Relaxed structures from a DFT study of Ni substituting for Al at the metastable form of the coincidence interface of NiAl(110) with N-terminated wurtzite AlN(000-1)

They can include metastable forms and reference structures, such as a clean host or a free molecule. Learned potentials proposed many of the starting structures, and made any amorphous part.

A periodic cell (Al97N44Ni55), relaxed in r2SCAN with the first 38 atoms held:
196
Lattice="0 8.0993 0 -11.4542 0 0 0.1889 -0.3385 24.4539" pbc="T T T"
N -10.871 3.323 20.532
N -3.589 7.029 20.545
N -6.723 7.764 20.53
N -9.821 0.411 20.607
N -1.492 1.144 20.635
N -4.625 1.876 20.607
N -7.736 2.589 20.554
N -2.55 4.084 20.575
N -5.661 4.83 20.601
N -8.753 5.549 20.598
N -0.423 6.28 20.581
Al -6.376 1.395 21.144
Al -10.5 5.042 21.148
Al -2.197 5.852 21.076
Al -5.342 6.616 21.146
Al -3.248 0.661 21.201
Al -9.485 2.189 21.177
Al -1.157 2.929 21.226
Al -7.391 4.315 21.241
Al -8.442 7.317 21.246
Al -0.1 -0.074 21.276
Al -4.289 3.638 21.269
Ni -6.408 7.71 23.436
Ni -9.312 3.598 23.514
Ni -3.569 7.716 23.55
Ni -0.73 3.635 23.642
Al -10.753 1.602 23.724
Al -7.868 1.613 23.695
Al -4.984 1.639 23.67
Al -2.144 1.629 23.71
Ni -6.478 3.649 23.66
Ni -3.63 3.664 23.713
Al -7.865 5.667 23.731
Al -5.024 5.658 23.745
Ni -9.245 7.667 23.692
Ni -0.677 7.699 23.726
Al -10.72 5.675 23.776
Al -2.141 5.668 23.79
Al -10.914 3.97 1.215
Al -8.074 3.969 1.218
Al -2.336 3.984 1.249
Al -8.023 8.027 1.218
Al -5.208 8.041 1.175
Al -2.36 8.036 1.227
Ni -9.478 1.925 1.264
Ni -0.914 1.947 1.291
Ni -6.62 1.973 1.264
Ni -3.781 1.977 1.293
Al -5.209 3.983 1.258
Ni -9.462 6 1.311
Ni -6.631 5.988 1.323
Ni -3.793 6.014 1.294
Ni -0.894 6.007 1.293
Al -10.908 8.024 1.259
Ni -9.499 3.976 3.243
Ni -6.608 8.027 3.248
Al -8.057 1.95 3.277
Al -10.936 1.953 3.278
Al -5.187 1.953 3.283
Al -2.34 1.953 3.294
Ni -6.621 3.98 3.296
Ni -3.758 3.977 3.315
Ni -0.914 3.972 3.276
Al -10.935 5.998 3.304
Al -8.059 6.002 3.315
Al -5.183 6.005 3.313
Al -2.338 6.003 3.308
Ni -9.492 8.025 3.289
Ni -3.772 8.034 3.256
Ni -0.92 8.027 3.272
Al -10.942 -0.073 5.309
Ni -9.534 1.946 5.266
Ni -0.933 1.948 5.312
Ni -6.588 1.954 5.263
Ni -3.743 1.954 5.316
Al -10.952 3.978 5.309
Al -8.08 3.976 5.278
Al -5.18 3.975 5.337
Ni -9.531 6.014 5.322
Ni -6.597 5.982 5.316
Ni -0.925 6.014 5.348
Al -8.047 8.02 5.281
Al -5.18 8.02 5.322
Al -2.347 8.023 5.33
Al -2.317 3.977 5.376
Ni -3.742 5.987 5.353
Al -8.059 1.942 7.181
Ni -9.491 -0.091 7.319
Ni -6.639 -0.089 7.335
Ni -0.896 -0.069 7.341
Al -10.956 1.969 7.318
Al -5.192 1.952 7.323
Ni -9.5 3.965 7.282
Ni -6.667 3.978 7.321
Al -8.059 5.997 7.27
Ni -3.744 -0.069 7.4
Al -2.34 1.951 7.417
Ni -3.771 3.975 7.408
Al -10.946 5.958 7.372
Al -5.191 6.005 7.37
Al -2.321 5.989 7.434
Ni -0.892 3.96 7.467
Ni -9.424 1.88 9.109
Ni -6.761 1.999 9.182
Ni -9.436 6.033 9.225
Ni -6.731 6.007 9.311
Al -10.834 -0.109 9.372
Al -2.239 -0.086 9.388
Al -8.052 -0.032 9.443
Al -5.271 -0.038 9.361
Ni -0.793 1.903 9.438
Ni -10.764 3.906 9.443
Al -2.377 3.943 9.435
Al -8.245 3.963 9.4
Al -5.333 4.01 9.359
Ni -3.906 1.965 9.46
Ni -0.771 5.907 9.526
Ni -3.81 6.034 9.5
Ni -3.698 -0.029 11.202
Al -10.327 2.161 11.211
Ni -0.877 3.705 11.248
Ni -0.683 -0.029 11.284
Al -5.814 1.996 11.29
Ni -4.035 3.864 11.299
Ni -6.886 4.393 11.268
Al -10.535 5.505 11.275
Al -5.347 6.203 11.347
Ni -8.166 6.602 11.293
Al -2.27 5.943 11.393
Al -2.426 1.952 11.502
N -6.296 1.475 13.05
N -9.582 2.172 12.977
N -3.196 0.774 13.094
N -1.231 2.907 13.127
N -10.538 5.165 13.143
N -8.426 7.315 13.096
N -0.134 -0.033 13.175
N -7.388 4.368 13.159
N -5.312 6.592 13.195
N -4.257 3.667 13.254
N -2.196 5.888 13.267
Al -9.822 0.387 13.614
Al -7.78 2.617 13.578
Al -6.703 7.808 13.63
Al -10.905 3.39 13.677
Al -8.75 5.569 13.69
Al -3.57 7.097 13.731
Al -1.437 1.133 13.792
Al -4.59 1.922 13.768
Al -2.545 4.128 13.771
Al -5.662 4.809 13.753
Al -0.448 6.344 13.767
N -7.756 2.594 15.53
N -9.819 0.402 15.553
N -4.61 1.875 15.643
N -10.868 3.35 15.581
N -5.657 4.821 15.646
N -8.776 5.548 15.599
N -3.573 7.06 15.635
N -6.699 7.783 15.565
N -1.489 1.147 15.656
N -2.524 4.094 15.668
N -0.438 6.297 15.658
Al -8.445 7.318 16.149
Al -0.089 -0.04 16.207
Al -3.235 0.703 16.239
Al -6.376 1.429 16.167
Al -9.483 2.147 16.152
Al -1.151 2.909 16.218
Al -4.28 3.644 16.215
Al -7.41 4.352 16.165
Al -10.51 5.105 16.194
Al -2.192 5.859 16.212
Al -5.334 6.592 16.175
N -0.111 -0.015 18.11
N -3.238 0.728 18.127
N -6.369 1.452 18.074
N -9.488 2.174 18.061
N -1.16 2.919 18.106
N -4.291 3.659 18.11
N -7.409 4.382 18.079
N -10.516 5.122 18.096
N -2.198 5.874 18.117
N -5.336 6.606 18.081
N -8.459 7.337 18.065
Al -10.864 3.359 18.65
Al -6.72 7.791 18.636
Al -9.82 0.426 18.691
Al -1.487 1.168 18.719
Al -4.629 1.908 18.692
Al -7.749 2.63 18.652
Al -2.545 4.103 18.677
Al -5.67 4.845 18.681
Al -8.768 5.58 18.677
Al -0.435 6.32 18.671
Al -3.592 7.061 18.652

A periodic cell (Al97N44Ni55), relaxed in r2SCAN with the first 38 atoms held:
196
Lattice="0 8.0993 0 -11.4542 0 0 0.1889 -0.3385 24.4539" pbc="T T T"
N -10.871 3.323 20.532
N -3.589 7.029 20.545
N -6.723 7.764 20.53
N -9.821 0.411 20.607
N -1.492 1.144 20.635
N -4.625 1.876 20.607
N -7.736 2.589 20.554
N -2.55 4.084 20.575
N -5.661 4.83 20.601
N -8.753 5.549 20.598
N -0.423 6.28 20.581
Al -6.376 1.395 21.144
Al -10.5 5.042 21.148
Al -2.197 5.852 21.076
Al -5.342 6.616 21.146
Al -3.248 0.661 21.201
Al -9.485 2.189 21.177
Al -1.157 2.929 21.226
Al -7.391 4.315 21.241
Al -8.442 7.317 21.246
Al -0.1 -0.074 21.276
Al -4.289 3.638 21.269
Ni -6.408 7.71 23.436
Ni -9.312 3.598 23.514
Ni -3.569 7.716 23.55
Ni -0.73 3.635 23.642
Al -10.753 1.602 23.724
Al -7.868 1.613 23.695
Al -4.984 1.639 23.67
Al -2.144 1.629 23.71
Ni -6.478 3.649 23.66
Ni -3.63 3.664 23.713
Al -7.865 5.667 23.731
Al -5.024 5.658 23.745
Ni -9.245 7.667 23.692
Ni -0.677 7.699 23.726
Al -10.72 5.675 23.776
Al -2.141 5.668 23.79
Al -10.912 3.97 1.214
Al -8.072 3.969 1.219
Al -2.336 3.985 1.244
Al -8.021 8.027 1.218
Al -5.206 8.041 1.176
Al -2.36 8.036 1.231
Ni -9.476 1.924 1.269
Ni -0.915 1.947 1.295
Ni -6.617 1.972 1.259
Ni -3.782 1.977 1.289
Al -5.21 3.984 1.252
Ni -9.46 6.001 1.313
Ni -6.63 5.989 1.319
Ni -3.793 6.015 1.293
Ni -0.894 6.008 1.294
Al -10.91 8.025 1.264
Ni -9.495 3.977 3.246
Ni -6.605 8.028 3.247
Al -10.934 1.952 3.278
Al -8.047 1.952 3.279
Al -5.186 1.951 3.285
Al -2.347 1.953 3.294
Ni -6.611 3.98 3.291
Ni -3.763 3.979 3.295
Ni -0.915 3.974 3.266
Al -10.935 6 3.3
Al -8.047 6.002 3.316
Al -5.182 6.009 3.315
Al -2.348 6.006 3.308
Ni -9.482 8.025 3.291
Ni -3.772 8.035 3.264
Ni -0.924 8.029 3.292
Al -10.935 -0.072 5.31
Ni -0.941 1.945 5.303
Ni -9.522 1.955 5.261
Ni -6.575 1.958 5.276
Ni -3.748 1.951 5.326
Al -10.954 3.981 5.299
Al -8.061 3.979 5.271
Al -5.169 3.975 5.334
Al -2.337 3.979 5.345
Ni -9.521 6.012 5.306
Ni -6.576 5.981 5.332
Ni -0.938 6.018 5.33
Al -8.033 8.023 5.285
Al -5.176 8.022 5.331
Ni -3.754 5.993 5.372
Al -2.361 8.024 5.36
Al -8.053 1.956 7.186
Ni -9.462 -0.081 7.323
Ni -6.633 -0.083 7.33
Al -10.951 1.944 7.289
Ni -9.497 3.974 7.278
Ni -6.618 3.982 7.308
Al -10.947 5.993 7.332
Al -8.057 5.995 7.257
Ni -0.891 -0.067 7.352
Al -5.178 1.92 7.358
Al -2.336 1.947 7.418
Ni -3.773 3.982 7.407
Ni -0.937 3.962 7.391
Al -5.19 6.044 7.43
Al -2.321 5.999 7.433
Ni -3.767 -0.072 7.469
Ni -9.42 1.923 9.134
Ni -6.732 2.022 9.159
Ni -9.435 5.97 9.227
Al -10.857 3.929 9.314
Ni -6.771 5.982 9.29
Al -10.784 -0.114 9.356
Al -2.23 -0.08 9.398
Al -7.955 -0.008 9.433
Ni -3.86 1.952 9.448
Al -8.126 3.948 9.357
Al -2.379 3.949 9.441
Al -5.326 4.01 9.401
Ni -5.345 -0.056 9.476
Ni -0.764 1.892 9.467
Ni -0.765 5.933 9.532
Ni -3.778 6.049 9.499
Ni -3.641 0.055 11.221
Al -5.748 1.625 11.213
Ni -0.794 3.809 11.239
Ni -0.62 -0.065 11.286
Al -10.35 1.953 11.258
Ni -4.021 3.861 11.301
Ni -6.915 4.544 11.281
Al -10.563 5.821 11.337
Al -5.375 6.386 11.293
Ni -8.211 6.662 11.282
Al -2.289 5.958 11.399
Al -2.35 2.017 11.504
N -6.297 1.453 13.025
N -9.582 2.149 12.993
N -3.187 0.773 13.112
N -1.229 2.899 13.098
N -10.556 5.176 13.134
N -8.429 7.314 13.116
N -0.124 -0.038 13.2
N -4.253 3.67 13.241
N -7.386 4.366 13.15
N -5.315 6.604 13.182
N -2.204 5.889 13.273
Al -7.765 2.608 13.552
Al -9.815 0.377 13.661
Al -4.594 1.927 13.746
Al -10.898 3.39 13.659
Al -5.655 4.819 13.722
Al -8.749 5.559 13.685
Al -3.578 7.101 13.733
Al -6.705 7.8 13.651
Al -1.44 1.129 13.798
Al -2.548 4.126 13.768
Al -0.466 6.341 13.793
N -7.752 2.59 15.515
N -9.82 0.398 15.579
N -4.614 1.875 15.63
N -10.869 3.351 15.568
N -5.655 4.822 15.628
N -8.779 5.544 15.596
N -3.575 7.058 15.638
N -6.701 7.779 15.576
N -1.488 1.147 15.661
N -2.521 4.091 15.663
N -0.442 6.297 15.673
Al -9.479 2.151 16.149
Al -0.093 -0.04 16.221
Al -3.241 0.705 16.234
Al -6.376 1.429 16.166
Al -1.149 2.909 16.218
Al -4.283 3.642 16.204
Al -7.405 4.348 16.152
Al -10.51 5.101 16.195
Al -2.199 5.856 16.218
Al -5.334 6.586 16.177
Al -8.444 7.31 16.16
N -0.113 -0.015 18.118
N -3.24 0.728 18.125
N -6.369 1.452 18.073
N -9.487 2.175 18.059
N -1.159 2.919 18.105
N -4.292 3.658 18.104
N -7.408 4.38 18.072
N -10.516 5.12 18.096
N -2.2 5.873 18.119
N -5.337 6.603 18.082
N -8.459 7.333 18.071
Al -6.719 7.79 18.636
Al -9.82 0.426 18.692
Al -1.49 1.168 18.72
Al -4.63 1.909 18.691
Al -7.748 2.631 18.652
Al -10.863 3.359 18.652
Al -2.547 4.102 18.677
Al -5.67 4.843 18.68
Al -8.766 5.576 18.678
Al -0.436 6.318 18.673
Al -3.593 7.061 18.652

A periodic cell (Al97N44Ni55), relaxed in r2SCAN with the first 38 atoms held:
196
Lattice="0 8.0993 0 -11.4542 0 0 0.1889 -0.3385 24.4539" pbc="T T T"
N -10.871 3.323 20.532
N -3.589 7.029 20.545
N -6.723 7.764 20.53
N -9.821 0.411 20.607
N -1.492 1.144 20.635
N -4.625 1.876 20.607
N -7.736 2.589 20.554
N -2.55 4.084 20.575
N -5.661 4.83 20.601
N -8.753 5.549 20.598
N -0.423 6.28 20.581
Al -6.376 1.395 21.144
Al -10.5 5.042 21.148
Al -2.197 5.852 21.076
Al -5.342 6.616 21.146
Al -3.248 0.661 21.201
Al -9.485 2.189 21.177
Al -1.157 2.929 21.226
Al -7.391 4.315 21.241
Al -8.442 7.317 21.246
Al -0.1 -0.074 21.276
Al -4.289 3.638 21.269
Ni -6.408 7.71 23.436
Ni -9.312 3.598 23.514
Ni -3.569 7.716 23.55
Ni -0.73 3.635 23.642
Al -10.753 1.602 23.724
Al -7.868 1.613 23.695
Al -4.984 1.639 23.67
Al -2.144 1.629 23.71
Ni -6.478 3.649 23.66
Ni -3.63 3.664 23.713
Al -7.865 5.667 23.731
Al -5.024 5.658 23.745
Ni -9.245 7.667 23.692
Ni -0.677 7.699 23.726
Al -10.72 5.675 23.776
Al -2.141 5.668 23.79
Al -10.9 3.989 1.213
Al -8.062 3.99 1.221
Al -2.324 4.004 1.246
Al -8.008 8.049 1.217
Al -5.193 8.061 1.173
Al -2.348 8.057 1.228
Ni -9.467 1.946 1.269
Ni -6.605 1.994 1.267
Ni -3.769 1.999 1.291
Ni -0.903 1.969 1.294
Al -5.197 4.004 1.254
Ni -9.452 6.023 1.314
Ni -6.617 6.011 1.318
Ni -3.781 6.035 1.288
Ni -0.883 6.029 1.292
Al -10.899 8.046 1.261
Ni -6.578 -0.022 3.248
Ni -9.465 -0.025 3.284
Ni -3.75 -0.014 3.255
Ni -0.903 -0.023 3.283
Al -10.918 2.001 3.285
Al -8.028 2.001 3.278
Al -5.157 2.002 3.291
Al -2.321 2.004 3.299
Ni -9.48 4.025 3.253
Ni -6.586 4.027 3.291
Ni -3.738 4.027 3.304
Ni -0.891 4.025 3.266
Al -10.917 6.051 3.304
Al -8.028 6.054 3.309
Al -5.153 6.057 3.311
Al -2.324 6.053 3.305
Al -10.913 0.005 5.307
Al -8.002 0.002 5.279
Al -5.142 -0.001 5.329
Al -2.319 0 5.338
Ni -9.491 2.025 5.264
Ni -6.544 2.035 5.269
Ni -3.702 2.024 5.344
Ni -0.919 2.023 5.329
Al -10.926 4.056 5.306
Al -8.032 4.054 5.268
Al -5.127 4.052 5.342
Ni -9.484 6.09 5.304
Ni -6.548 6.061 5.307
Ni -0.915 6.089 5.339
Al -2.304 4.052 5.354
Ni -3.705 6.069 5.374
Al -8.007 2.048 7.189
Ni -9.428 0.021 7.304
Ni -0.896 0.041 7.346
Al -10.907 2.047 7.286
Al -5.143 2.052 7.332
Ni -9.449 4.082 7.278
Ni -6.6 4.083 7.301
Al -10.912 6.106 7.314
Al -7.995 6.106 7.255
Ni -6.583 0.025 7.356
Ni -3.679 0.039 7.411
Ni -3.714 4.077 7.434
Ni -0.883 4.08 7.384
Al -5.145 6.117 7.374
Al -2.283 2.105 7.519
Al -2.286 6.063 7.503
Ni -9.369 2.052 9.13
Ni -6.699 2.104 9.2
Ni -9.387 6.113 9.184
Al -10.777 0.016 9.319
Al -10.833 4.086 9.292
Al -8.086 4.094 9.332
Al -5.255 4.133 9.348
Ni -6.668 6.136 9.33
Al -8.005 0.088 9.448
Al -5.191 0.087 9.401
Al -2.2 0.057 9.432
Ni -0.614 2.043 9.505
Ni -3.882 2.111 9.458
Ni -2.267 4.083 9.536
Ni -0.71 6.099 9.505
Ni -3.806 6.17 9.51
Ni -0.591 -0.011 11.279
Ni -3.589 0.297 11.294
Al -10.258 2.034 11.258
Al -5.798 2.029 11.335
Al -2.167 2.338 11.318
Ni -4.089 3.885 11.328
Ni -6.859 4.43 11.265
Al -2.289 5.897 11.328
Al -10.498 6.04 11.304
Ni -8.156 6.677 11.279
Ni -0.423 3.993 11.368
Al -5.309 6.277 11.36
N -9.587 2.122 13.026
N -10.634 5.124 13.022
N -6.335 1.449 13.066
N -1.28 2.878 13.073
N -7.427 4.333 13.141
N -8.471 7.281 13.115
N -0.159 -0.066 13.192
N -3.277 0.676 13.226
N -2.25 5.844 13.218
N -5.35 6.558 13.211
N -4.315 3.626 13.259
Al -7.795 2.587 13.598
Al -8.792 5.517 13.649
Al -6.734 7.781 13.64
Al -9.853 0.354 13.664
Al -1.527 1.097 13.741
Al -10.936 3.337 13.663
Al -5.707 4.781 13.749
Al -4.614 1.868 13.789
Al -2.598 4.092 13.759
Al -0.523 6.307 13.758
Al -3.618 7.037 13.768
N -7.783 2.572 15.542
N -9.847 0.376 15.577
N -1.513 1.122 15.634
N -10.901 3.33 15.56
N -5.694 4.796 15.646
N -8.823 5.518 15.567
N -0.473 6.267 15.644
N -6.729 7.757 15.574
N -4.644 1.852 15.666
N -2.553 4.064 15.654
N -3.599 7.007 15.668
Al -8.473 7.286 16.149
Al -0.127 -0.062 16.199
Al -3.259 0.673 16.224
Al -6.404 1.405 16.178
Al -9.511 2.128 16.155
Al -1.181 2.875 16.206
Al -4.312 3.62 16.215
Al -7.443 4.331 16.162
Al -10.544 5.08 16.191
Al -2.219 5.821 16.226
Al -5.364 6.562 16.187
N -0.13 -0.032 18.105
N -3.251 0.712 18.122
N -6.388 1.438 18.081
N -9.507 2.162 18.061
N -1.174 2.903 18.098
N -4.306 3.648 18.111
N -7.43 4.372 18.077
N -10.533 5.108 18.09
N -2.208 5.854 18.123
N -5.355 6.591 18.09
N -8.477 7.317 18.064
Al -3.605 7.047 18.649
Al -6.736 7.777 18.639
Al -9.837 0.412 18.688
Al -1.503 1.153 18.717
Al -4.641 1.894 18.688
Al -7.765 2.619 18.653
Al -10.881 3.347 18.651
Al -2.559 4.087 18.68
Al -5.686 4.832 18.684
Al -8.784 5.566 18.681
Al -0.448 6.306 18.674

A periodic cell (Al97N44Ni55), relaxed in r2SCAN with the first 38 atoms held:
196
Lattice="0 8.0993 0 -11.4542 0 0 0.1889 -0.3385 24.4539" pbc="T T T"
N -10.871 3.323 20.532
N -3.589 7.029 20.545
N -6.723 7.764 20.53
N -9.821 0.411 20.607
N -1.492 1.144 20.635
N -4.625 1.876 20.607
N -7.736 2.589 20.554
N -2.55 4.084 20.575
N -5.661 4.83 20.601
N -8.753 5.549 20.598
N -0.423 6.28 20.581
Al -6.376 1.395 21.144
Al -10.5 5.042 21.148
Al -2.197 5.852 21.076
Al -5.342 6.616 21.146
Al -3.248 0.661 21.201
Al -9.485 2.189 21.177
Al -1.157 2.929 21.226
Al -7.391 4.315 21.241
Al -8.442 7.317 21.246
Al -0.1 -0.074 21.276
Al -4.289 3.638 21.269
Ni -6.408 7.71 23.436
Ni -9.312 3.598 23.514
Ni -3.569 7.716 23.55
Ni -0.73 3.635 23.642
Al -10.753 1.602 23.724
Al -7.868 1.613 23.695
Al -4.984 1.639 23.67
Al -2.144 1.629 23.71
Ni -6.478 3.649 23.66
Ni -3.63 3.664 23.713
Al -7.865 5.667 23.731
Al -5.024 5.658 23.745
Ni -9.245 7.667 23.692
Ni -0.677 7.699 23.726
Al -10.72 5.675 23.776
Al -2.141 5.668 23.79
Al -10.913 3.972 1.214
Al -8.072 3.971 1.218
Al -2.334 3.986 1.246
Al -8.018 8.03 1.217
Al -5.208 8.043 1.172
Al -2.36 8.038 1.226
Ni -9.476 1.927 1.267
Ni -0.913 1.948 1.289
Ni -6.615 1.975 1.263
Ni -3.78 1.979 1.288
Al -5.206 3.986 1.254
Ni -9.46 6.003 1.312
Ni -6.627 5.991 1.322
Ni -3.792 6.017 1.291
Ni -0.892 6.01 1.292
Al -10.906 8.027 1.258
Ni -9.497 3.981 3.245
Ni -3.775 8.039 3.246
Al -10.936 1.959 3.278
Al -8.049 1.957 3.273
Al -5.18 1.959 3.287
Al -2.34 1.958 3.293
Ni -6.611 3.986 3.286
Ni -3.756 3.983 3.304
Ni -0.913 3.979 3.272
Al -10.934 6.004 3.303
Al -8.051 6.008 3.311
Al -5.175 6.012 3.317
Al -2.34 6.01 3.307
Ni -9.482 8.031 3.284
Ni -6.601 8.034 3.253
Ni -0.917 8.032 3.266
Al -10.926 -0.064 5.288
Al -8.038 -0.068 5.282
Al -5.176 -0.069 5.329
Al -2.351 -0.064 5.317
Ni -9.517 1.967 5.258
Ni -6.582 1.968 5.263
Ni -3.735 1.962 5.332
Ni -0.94 1.96 5.316
Al -10.953 3.989 5.303
Al -8.063 3.986 5.271
Al -5.164 3.986 5.331
Ni -9.513 6.014 5.312
Ni -6.59 5.989 5.317
Al -2.329 3.986 5.353
Ni -3.733 6.002 5.376
Ni -0.938 6.023 5.35
Al -8.054 1.959 7.191
Ni -9.465 -0.077 7.318
Ni -6.644 -0.077 7.347
Ni -0.865 -0.051 7.261
Al -10.949 1.961 7.287
Al -5.178 1.966 7.324
Ni -9.493 3.981 7.286
Ni -6.63 3.985 7.304
Al -10.945 5.993 7.333
Al -8.047 6.005 7.274
Ni -3.765 -0.061 7.39
Ni -3.731 3.994 7.412
Ni -0.952 3.977 7.404
Al -5.188 6.016 7.373
Al -2.327 1.905 7.488
Al -2.304 6.068 7.509
Ni -9.434 1.936 9.136
Ni -6.734 1.991 9.179
Ni -9.443 5.984 9.23
Al -10.889 -0.114 9.297
Ni -2.184 -0.102 9.331
Al -10.857 3.926 9.328
Ni -6.716 6.032 9.329
Al -8.065 -0.016 9.442
Al -5.24 -0.025 9.358
Al -8.12 3.969 9.353
Al -5.309 4.019 9.359
Ni -0.752 1.906 9.484
Ni -3.888 1.975 9.469
Al -2.375 3.963 9.463
Ni -3.833 6.045 9.497
Ni -0.731 5.903 9.566
Ni -3.632 0.01 11.166
Ni -0.645 -0.044 11.275
Al -10.363 1.937 11.264
Al -5.791 1.973 11.292
Ni -0.81 3.819 11.264
Ni -4.05 3.859 11.308
Ni -6.871 4.435 11.279
Al -10.54 5.829 11.345
Ni -8.179 6.63 11.294
Al -2.275 6.036 11.367
Al -5.32 6.257 11.364
Al -2.345 1.973 11.457
N -6.299 1.468 13.049
N -9.589 2.142 12.996
N -3.205 0.762 13.105
N -1.232 2.895 13.091
N -10.56 5.173 13.134
N -8.432 7.308 13.114
N -0.128 -0.045 13.182
N -7.396 4.358 13.158
N -5.322 6.584 13.217
N -4.265 3.66 13.253
N -2.208 5.887 13.251
Al -7.781 2.606 13.575
Al -6.705 7.804 13.64
Al -9.821 0.37 13.66
Al -10.903 3.385 13.66
Al -8.754 5.556 13.691
Al -3.581 7.095 13.731
Al -1.452 1.124 13.783
Al -4.587 1.911 13.767
Al -2.552 4.125 13.753
Al -5.669 4.802 13.754
Al -0.474 6.336 13.786
N -7.761 2.588 15.529
N -9.825 0.394 15.577
N -4.614 1.869 15.644
N -10.873 3.348 15.568
N -5.662 4.813 15.648
N -8.782 5.542 15.6
N -3.577 7.053 15.639
N -6.705 7.779 15.573
N -1.491 1.143 15.65
N -2.525 4.089 15.654
N -0.447 6.295 15.667
Al -0.099 -0.043 16.218
Al -3.239 0.698 16.236
Al -6.38 1.425 16.169
Al -9.488 2.147 16.154
Al -1.154 2.905 16.211
Al -4.282 3.638 16.211
Al -7.414 4.345 16.165
Al -10.515 5.1 16.194
Al -2.202 5.851 16.216
Al -5.338 6.585 16.175
Al -8.446 7.309 16.16
N -0.115 -0.017 18.116
N -3.24 0.725 18.126
N -6.371 1.45 18.075
N -9.491 2.173 18.061
N -1.162 2.916 18.101
N -4.292 3.656 18.108
N -7.412 4.379 18.079
N -10.519 5.119 18.096
N -2.201 5.869 18.118
N -5.339 6.603 18.082
N -8.461 7.332 18.071
Al -6.721 7.788 18.637
Al -9.823 0.424 18.693
Al -1.491 1.167 18.721
Al -4.63 1.906 18.691
Al -7.751 2.628 18.654
Al -10.867 3.357 18.651
Al -2.548 4.1 18.678
Al -5.671 4.842 18.681
Al -8.77 5.576 18.68
Al -0.438 6.316 18.673
Al -3.594 7.059 18.652
